Relaxed structures: F-43m ErAuSn(100) on P212121 Rb2S5(001)

2 cells of ErAuSn(100) on 1 of Rb2S5(001), with [001] along [100]; the film is strained by +3.0% and −0.9% in the plane and −0.9% along its normal. The learned potential PET-MAD placed the film on the substrate, for up to three pairs of terminations. DFT then relaxed up to 6 Å on each side of the interface, with the rest of the substrate held and the rest of the film rigid, and the same atoms of each slab alone.

The interface (14 Au, 14 Er, 12 Rb, 30 S and 14 Sn atoms), relaxed in r2SCAN+rVV10:
84
Lattice="6.5602 0 0 0 6.8191 0 0 0 61.44" pbc="T T F"
S 6.136 2.663 6.73
S 2.946 1.645 7.304
Rb 2.837 5.051 7.286
S 4.925 1.186 7.527
S 6.139 4.337 8.002
S 0.661 3.999 9.706
Rb 0.779 0.574 9.869
Rb 4.062 2.841 10.389
S 3.905 6.255 10.592
S 2.83 5.952 12.313
S 1.687 2.273 12.765
S 6.284 1.705 12.859
Rb 6.059 5.131 12.988
S 2.916 0.791 13.559
S 3.644 4.201 15.467
Rb 0.501 1.721 16.038
S 0.276 5.114 16.167
S 4.873 5.682 16.261
S 3.73 2.542 16.713
S 2.676 2.857 18.437
Rb 2.497 6.267 18.632
Rb 5.777 3.961 19.14
S 5.956 0.553 19.334
S 0.45 0.868 21.059
S 1.593 4.546 21.511
S 3.556 5.114 21.605
Rb 3.781 1.688 21.734
S 0.364 6.028 22.305
S 6.196 2.618 24.213
Rb 2.779 5.098 24.784
S 3.004 1.705 24.913
S 4.967 1.137 25.007
S 6.11 4.277 25.459
S 0.626 4.005 27.186
Rb 0.826 0.662 27.419
S 3.896 6.349 27.913
Rb 4.029 2.837 27.982
S 2.99 5.487 29.543
Rb 6.234 5.415 30.072
S 5.754 2.338 30.786
S 2.472 0.173 30.917
S 2.074 3.641 32.134
Au 4.554 0.772 32.215
Er 6.43 2.736 33.218
Er 2.7 5.79 33.438
Sn 6.041 6.037 33.768
Sn 3.169 2.33 33.924
Au 1.23 0.868 35.262
Au 4.546 4.256 35.313
Sn 6.177 2.569 36.897
Sn 2.885 5.958 36.899
Er 2.885 2.548 37.003
Er 6.188 5.968 36.953
Au 4.538 0.845 38.581
Au 1.257 4.255 38.581
Sn 2.898 2.55 40.221
Er 6.178 2.55 40.221
Er 2.898 5.96 40.221
Sn 6.178 5.96 40.221
Au 1.257 0.845 41.861
Au 4.538 4.255 41.861
Er 2.898 2.55 43.501
Sn 6.178 2.55 43.501
Sn 2.898 5.96 43.501
Er 6.178 5.96 43.501
Au 4.538 0.845 45.14
Au 1.257 4.255 45.14
Sn 2.898 2.55 46.78
Er 6.178 2.55 46.78
Er 2.898 5.96 46.78
Sn 6.178 5.96 46.78
Au 1.257 0.845 48.42
Au 4.538 4.255 48.42
Er 2.903 2.54 50.09
Sn 6.167 2.554 50.087
Sn 2.908 5.954 50.085
Er 6.175 5.966 50.092
Au 1.257 4.251 51.73
Au 4.536 0.843 51.778
Er 6.038 2.721 53.387
Er 3.04 5.782 53.386
Sn 2.943 2.626 53.499
Sn 6.129 5.878 53.498
Au 1.259 0.842 54.611

The strained slab of F-43m ErAuSn(100) alone (14 Au, 14 Er and 14 Sn atoms), relaxed in r2SCAN+rVV10:
42
Lattice="6.5602 0 0 0 6.8191 0 0 0 35.84" pbc="T T F"
Au 4.471 0.895 7.036
Sn 2.771 2.708 8.004
Sn 6.172 5.901 8.003
Er 6.261 2.783 8.142
Er 2.682 5.826 8.142
Au 1.191 0.895 9.728
Au 4.472 4.304 9.776
Er 2.827 2.59 11.356
Sn 6.117 2.602 11.374
Sn 2.826 6.007 11.374
Er 6.116 6.019 11.356
Au 4.471 0.895 12.998
Au 1.191 4.304 12.998
Sn 2.831 2.599 14.638
Er 6.112 2.599 14.638
Er 2.831 6.009 14.638
Sn 6.112 6.009 14.638
Au 1.191 0.895 16.278
Au 4.471 4.304 16.278
Er 2.831 2.599 17.918
Sn 6.112 2.599 17.918
Sn 2.831 6.009 17.918
Er 6.112 6.009 17.918
Au 4.471 0.895 19.557
Au 1.191 4.304 19.557
Sn 2.831 2.599 21.197
Er 6.112 2.599 21.197
Er 2.831 6.009 21.197
Sn 6.112 6.009 21.197
Au 1.191 0.895 22.837
Au 4.471 4.304 22.837
Er 2.837 2.59 24.507
Sn 6.101 2.604 24.504
Sn 2.842 6.003 24.502
Er 6.109 6.015 24.509
Au 1.191 4.3 26.147
Au 4.47 0.892 26.195
Er 5.971 2.77 27.804
Er 2.974 5.831 27.803
Sn 2.877 2.675 27.916
Sn 6.063 5.927 27.915
Au 1.192 0.891 29.029
